Relaxed structures: Im-3m Ta(111) on R-3m RbTmS2(0001)

3 cells of Ta(111) on 4 of RbTmS2(0001), with [11-2] along [1-210]; the film is strained by −1.3% and −1.3% in the plane and +1.4% along its normal. The learned potential PET-MAD placed the film on the substrate, for up to three pairs of terminations. DFT then relaxed up to 6 Å on each side of the interface, with the rest of the substrate held and the rest of the film rigid, and the same atoms of each slab alone.

The interface (Rb12S24Ta39Tm12), relaxed in r2SCAN+rVV10:
87
Lattice="-7.9634 0 0 3.9817 -6.8965 0 0 0 50.4" pbc="T T F"
Rb -2.012 -3.461 6.889
Rb -4.003 -0.012 6.889
S -3.984 -4.596 8.975
S -0.005 -4.599 8.957
S -1.996 -1.15 8.957
S -5.975 -1.148 8.975
Tm 2 -5.742 10.443
Tm 0.009 -2.294 10.443
Tm -2.012 -5.757 10.474
Tm -4.003 -2.309 10.474
S 0.009 -6.889 11.968
S 1.977 -3.454 11.969
S -1.982 -3.44 11.968
S -0.014 -0.006 11.969
Rb -3.982 -4.598 14.291
Rb 0 -4.598 14.291
Rb -5.973 -1.149 14.291
Rb -1.991 -1.149 14.291
S -1.991 -5.747 16.64
S 1.991 -5.747 16.64
S -3.982 -2.299 16.64
S 0 -2.299 16.64
Tm -1.991 -3.448 18.094
Tm 1.991 -3.448 18.094
Tm -3.982 0 18.094
Tm 0 0 18.094
S -3.982 -4.598 19.547
S 0 -4.598 19.547
S -5.973 -1.149 19.547
S -1.991 -1.149 19.547
Rb -1.991 -5.747 21.896
Rb 1.991 -5.747 21.896
Rb -3.982 -2.299 21.896
Rb 0 -2.299 21.896
S -3.971 -6.893 24.237
S -1.998 -3.453 24.235
S -5.964 -3.44 24.239
S -3.994 -0.007 24.245
Tm -3.997 -4.606 25.72
Tm 0.012 -4.587 25.699
Tm -5.996 -1.158 25.731
Tm -1.977 -1.141 25.695
S -1.991 -5.74 27.145
S 1.992 -5.746 27.123
S -3.984 -2.297 27.142
S -0.015 -2.301 27.143
Rb 0.035 -6.887 29.251
Rb -2.024 -3.443 29.307
Ta -5.129 -3.121 32.505
Ta -1.067 -0.808 32.52
Ta -1.102 -5.47 32.572
Ta -3.756 -5.409 33.268
Ta 0.213 -3.14 33.251
Ta -3.743 -0.851 33.258
Ta 1.565 -5.418 34.047
Ta -6.407 -0.828 34.038
Ta -2.418 -3.114 34.054
Ta -1.107 -5.441 35.177
Ta -5.088 -3.142 35.156
Ta -1.107 -0.84 35.16
Ta -3.764 -5.441 36.067
Ta 0.221 -3.141 36.067
Ta -3.762 -0.85 36.066
Ta 1.535 -5.462 37.016
Ta -2.446 -3.161 37.022
Ta -6.428 -0.868 37.015
Ta -1.121 -5.465 37.999
Ta -5.102 -3.166 37.999
Ta -1.121 -0.867 37.999
Ta -3.774 -5.465 38.96
Ta 0.208 -3.166 38.96
Ta -3.774 -0.867 38.96
Ta 1.536 -5.465 39.938
Ta -2.445 -3.167 39.938
Ta -6.427 -0.868 39.938
Ta -1.116 -5.465 40.849
Ta -5.098 -3.166 40.849
Ta -1.116 -0.867 40.849
Ta -3.768 -5.468 41.963
Ta 0.214 -3.17 41.963
Ta -3.768 -0.871 41.963
Ta 1.54 -5.472 42.725
Ta -2.441 -3.173 42.725
Ta -6.423 -0.874 42.725
Ta -1.116 -5.468 43.488
Ta -5.097 -3.169 43.488
Ta -1.116 -0.87 43.488

The strained slab of Im-3m Ta(111) alone (Ta39), relaxed in r2SCAN+rVV10:
39
Lattice="-7.9634 0 0 3.9817 -6.8965 0 0 0 24" pbc="T T F"
Ta -1.093 -5.415 6.516
Ta -5.075 -3.116 6.516
Ta -1.093 -0.817 6.516
Ta -3.744 -5.409 7.264
Ta 0.238 -3.11 7.264
Ta -3.744 -0.811 7.264
Ta 1.573 -5.397 8.048
Ta -2.409 -3.098 8.048
Ta -6.391 -0.799 8.048
Ta -1.094 -5.417 9.153
Ta -5.075 -3.118 9.153
Ta -1.094 -0.82 9.153
Ta -3.749 -5.418 10.064
Ta 0.233 -3.12 10.064
Ta -3.749 -0.821 10.064
Ta 1.55 -5.437 11.014
Ta -2.432 -3.138 11.014
Ta -6.414 -0.84 11.014
Ta -1.105 -5.438 11.997
Ta -5.087 -3.139 11.997
Ta -1.105 -0.841 11.997
Ta -3.759 -5.438 12.958
Ta 0.223 -3.139 12.958
Ta -3.758 -0.841 12.958
Ta 1.551 -5.439 13.936
Ta -2.43 -3.14 13.936
Ta -6.412 -0.841 13.936
Ta -1.101 -5.438 14.847
Ta -5.083 -3.139 14.847
Ta -1.101 -0.84 14.847
Ta -3.753 -5.442 15.961
Ta 0.229 -3.143 15.961
Ta -3.753 -0.844 15.961
Ta 1.556 -5.445 16.723
Ta -2.426 -3.146 16.723
Ta -6.408 -0.847 16.723
Ta -1.1 -5.441 17.486
Ta -5.082 -3.142 17.486
Ta -1.1 -0.843 17.486
